Relaxed point defects in Mo2SeTe3 (P-6m2)

Each is one defect in a periodic cell, named by the atoms that it adds and removes. Nearby atoms may have rearranged, and its site needn't be the most stable one. Unless it was free, the lattice is the bulk crystal's, which may come from another functional.

Mo in place of one Te atom (Mo37Se18Te53, charge +1, atomic moments summing to 0.9 μB), loosely relaxed in r2SCAN+rVV10:
108
Lattice="10.4365 0 0 5.2183 9.0383 0 0 0 27.8433" pbc="T T T"
Mo 3.474 2.002 0.004
Mo 6.953 2.002 0.004
Mo 10.432 2.002 0.004
Mo 5.214 5.015 0.004
Mo 8.692 5.015 0.004
Mo 12.171 5.015 0.003
Mo 6.953 8.027 0.004
Mo 10.432 8.027 0.003
Mo 13.911 8.027 0.003
Se 1.736 0.999 1.609
Se 5.215 0.999 1.608
Se 8.693 0.999 1.608
Se 3.475 4.012 1.608
Se 6.954 4.012 1.608
Se 10.434 4.012 1.608
Se 5.215 7.024 1.608
Se 8.694 7.024 1.608
Se 12.172 7.024 1.608
Te 3.481 2.001 4.995
Te 6.952 1.995 5.008
Te 10.427 2 4.993
Te 5.214 5.006 5.008
Te 8.694 5.007 5.009
Te 12.174 5.011 5.006
Te 6.953 8.012 4.994
Te 10.435 8.023 5.006
Te 13.913 8.023 5.007
Mo 1.738 0.995 6.797
Mo 5.214 0.998 6.828
Mo 8.7 1 6.826
Mo 3.477 4.006 6.828
Mo 6.957 4.008 6.829
Mo 10.442 4.006 6.826
Mo 5.221 7.022 6.826
Mo 8.697 7.026 6.824
Mo 12.177 7.023 6.828
Te 3.451 1.984 8.636
Te 6.953 1.994 8.641
Te 10.453 1.986 8.634
Te 5.212 5.009 8.641
Te 8.697 5.011 8.636
Te 12.173 5.009 8.639
Te 6.955 8.042 8.631
Te 10.431 8.024 8.638
Te 13.917 8.026 8.636
Te 6.951 4.023 12.024
Te 12.191 7.057 12.005
Te 5.151 1.001 12.095
Te 8.762 1.018 12.083
Te 3.427 3.985 12.095
Te 10.484 3.993 12.066
Te 5.248 7.097 12.075
Te 8.684 7.104 12.058
Mo 1.762 1.034 12.179
Mo 3.322 1.936 13.909
Mo 6.957 2.044 13.875
Mo 10.601 1.957 13.889
Mo 5.24 5.023 13.87
Mo 8.672 5.022 13.854
Mo 12.17 5.109 13.877
Mo 10.488 8.008 13.877
Mo 13.883 8.027 13.875
Mo 6.979 8.215 13.884
Te 5.233 1.005 15.682
Te 8.707 1.019 15.671
Te 6.963 4.035 15.688
Te 10.439 4.049 15.681
Te 3.475 4.054 15.679
Te 8.71 7.039 15.684
Te 5.224 7.053 15.672
Te 12.187 7.055 15.747
Te 1.745 1.021 15.91
Te 3.481 2.019 19.215
Te 6.955 2.014 19.208
Te 10.43 2.018 19.216
Te 5.214 5.029 19.209
Te 8.694 5.028 19.21
Te 12.172 5.027 19.212
Te 6.955 8.036 19.217
Te 10.432 8.041 19.211
Te 13.915 8.043 19.21
Mo 1.742 1.015 21.024
Mo 5.221 1.014 21.027
Mo 8.697 1.014 21.028
Mo 3.48 4.03 21.027
Mo 6.958 4.027 21.024
Mo 10.437 4.03 21.028
Mo 5.218 7.039 21.028
Mo 8.7 7.038 21.028
Mo 12.177 7.041 21.024
Te 3.477 2.014 22.846
Te 6.956 2.015 22.847
Te 10.435 2.014 22.847
Te 5.217 5.027 22.848
Te 8.694 5.026 22.848
Te 12.174 5.029 22.847
Te 6.956 8.04 22.846
Te 10.436 8.039 22.848
Te 13.912 8.039 22.847
Se 1.736 0.999 26.243
Se 5.215 0.999 26.242
Se 8.694 1 26.242
Se 3.475 4.012 26.242
Se 6.954 4.012 26.242
Se 10.433 4.012 26.242
Se 5.215 7.025 26.242
Se 8.693 7.025 26.242
Se 12.172 7.025 26.241

Mo in place of one Te atom (Mo37Se18Te53, charge -1, atomic moments summing to 0.9 μB), relaxed in r2SCAN+rVV10:
108
Lattice="10.4365 0 0 5.2183 9.0383 0 0 0 27.8433" pbc="T T T"
Se 1.74 1.008 1.596
Se 5.22 1.008 1.596
Se 8.697 1.008 1.596
Se 3.479 4.021 1.596
Se 6.958 4.021 1.596
Se 10.438 4.022 1.596
Se 5.219 7.034 1.596
Se 8.698 7.033 1.596
Se 12.176 7.034 1.595
Te 3.503 2.03 4.944
Te 6.977 2.025 4.95
Te 10.45 2.028 4.944
Te 6.973 8.048 4.945
Te 5.235 5.041 4.951
Te 8.715 5.04 4.953
Te 12.195 5.041 4.95
Te 10.456 8.052 4.951
Te 13.935 8.053 4.957
Mo 1.762 1.027 6.752
Mo 5.242 1.027 6.769
Mo 8.72 1.031 6.773
Mo 3.501 4.04 6.769
Mo 6.977 4.036 6.766
Mo 10.462 4.038 6.768
Mo 5.244 7.052 6.774
Mo 8.718 7.057 6.768
Mo 12.198 7.052 6.771
Te 3.49 2.023 8.584
Te 6.975 2.03 8.593
Te 10.47 2.023 8.585
Te 5.239 5.036 8.591
Te 8.714 5.039 8.579
Te 12.197 5.041 8.587
Te 6.98 8.069 8.587
Te 10.456 8.055 8.587
Te 13.936 8.055 8.591
Te 8.768 1.029 12.015
Te 10.448 4.052 12.019
Te 8.731 7.015 12.025
Te 5.282 7.056 12.011
Te 5.14 0.971 12.055
Te 3.416 3.948 12.055
Te 6.986 4.023 12.117
Te 12.182 7.027 12.073
Mo 1.123 0.639 12.713
Mo 3.383 1.939 13.835
Mo 13.95 8.037 13.831
Mo 6.966 1.964 13.869
Mo 5.19 5.032 13.87
Mo 12.133 5.003 13.888
Mo 8.768 5.053 13.935
Mo 10.407 7.992 13.889
Mo 10.315 2.269 13.989
Mo 7.113 7.774 13.998
Te 1.64 0.937 15.602
Te 5.175 1.012 15.659
Te 8.672 0.99 15.727
Te 3.47 3.957 15.659
Te 6.945 4.001 15.663
Te 5.191 6.991 15.735
Te 12.22 7.048 15.663
Te 10.458 4.128 15.868
Te 8.809 6.983 15.868
Te 3.475 2.015 19.242
Te 6.953 2.017 19.242
Te 10.437 2.016 19.242
Te 5.216 5.026 19.243
Te 12.184 5.035 19.25
Te 6.956 8.044 19.242
Te 10.445 8.046 19.25
Te 8.69 5.027 19.254
Te 13.914 8.042 19.252
Mo 1.741 1.015 21.066
Mo 5.222 1.017 21.068
Mo 8.699 1.02 21.065
Mo 3.483 4.027 21.068
Mo 6.956 4.025 21.069
Mo 10.444 4.029 21.064
Mo 5.225 7.038 21.066
Mo 8.702 7.046 21.064
Mo 12.18 7.042 21.074
Te 3.477 2.014 22.886
Te 6.957 2.014 22.888
Te 10.437 2.017 22.884
Te 5.218 5.028 22.888
Te 8.698 5.029 22.88
Te 12.177 5.026 22.888
Te 6.959 8.041 22.885
Te 10.436 8.042 22.888
Te 13.919 8.044 22.885
Se 1.739 1.008 26.239
Se 5.22 1.009 26.238
Se 8.697 1.008 26.239
Se 3.479 4.02 26.239
Se 6.958 4.021 26.239
Se 10.438 4.021 26.238
Se 5.22 7.034 26.238
Se 8.697 7.033 26.239
Se 12.176 7.034 26.238
Mo 3.477 2.01 27.839
Mo 6.956 2.011 27.839
Mo 10.434 2.011 27.839
Mo 5.216 5.024 27.839
Mo 8.696 5.022 27.839
Mo 12.174 5.024 27.839
Mo 6.956 8.036 27.839
Mo 10.434 8.036 27.839
Mo 13.914 8.035 27.838
